Relaxed crystal structures

Cu2HfBr6 (R-3), relaxed in r2SCAN+rVV10:
{"group": "R-3", "cell": {"a": 6.673, "c": 18.426}, "sites": [["Cu", "6c", 0, 0, 0.4235], ["Hf", "3a", 0, 0, 0], ["Br", "18f", 0.0161, 0.3268, 0.9175]]}

CaTh2Br6 (C2/m), relaxed in r2SCAN+rVV10:
{"group": "C2/m", "cell": {"a": 7.037, "b": 11.449, "c": 6.929, "beta": 92.16}, "sites": [["Ca", "2a", 0, 0, 0], ["Th", "4g", 0, 0.347, 0], ["Br", "4i", 0.3161, 0, 0.2839], ["Br", "8j", 0.3412, 0.3355, 0.2707]]}

Mg2ZrBr6 (R3m), relaxed in r2SCAN+rVV10:
{"group": "R3m", "cell": {"a": 3.703, "c": 58.462}, "sites": [["Zr", "3a", 0, 0, 0], ["Br", "3a", 0, 0, 0.6969], ["Br", "3a", 0, 0, 0.6364], ["Br", "3a", 0, 0, 0.419], ["Mg", "3a", 0, 0, 0.112], ["Br", "3a", 0, 0, 0.805], ["Br", "3a", 0, 0, 0.5281], ["Mg", "3a", 0, 0, 0.2211], ["Br", "3a", 0, 0, 0.9141]]}

Mg2ZrBr6 (P-3m1), relaxed in r2SCAN+rVV10:
{"group": "P-3m1", "cell": {"a": 3.707, "c": 19.575}, "sites": [["Zr", "1a", 0, 0, 0], ["Mg", "2c", 0, 0, 0.3371], ["Br", "2d", "1/3", "2/3", 0.0919], ["Br", "2d", "1/3", "2/3", 0.7416], ["Br", "2d", "1/3", "2/3", 0.4157]]}
